Relaxed crystal structures

Sr3Al2O6 (C2/c), relaxed in r2SCAN:
{"group": "C2/c", "cell": {"a": 19.8, "b": 5.824, "c": 5.479, "beta": 90.82}, "sites": [["Sr", "4e", 0, 0.7009, 0.25], ["Sr", "8f", 0.1808, 0.684, 0.2418], ["Al", "8f", 0.1106, 0.1749, 0.2258], ["O", "8f", 0.1978, 0.2402, 0.2526], ["O", "8f", 0.0796, 0.4154, 0.0793], ["O", "8f", 0.0914, 0.0563, 0.5166]]}
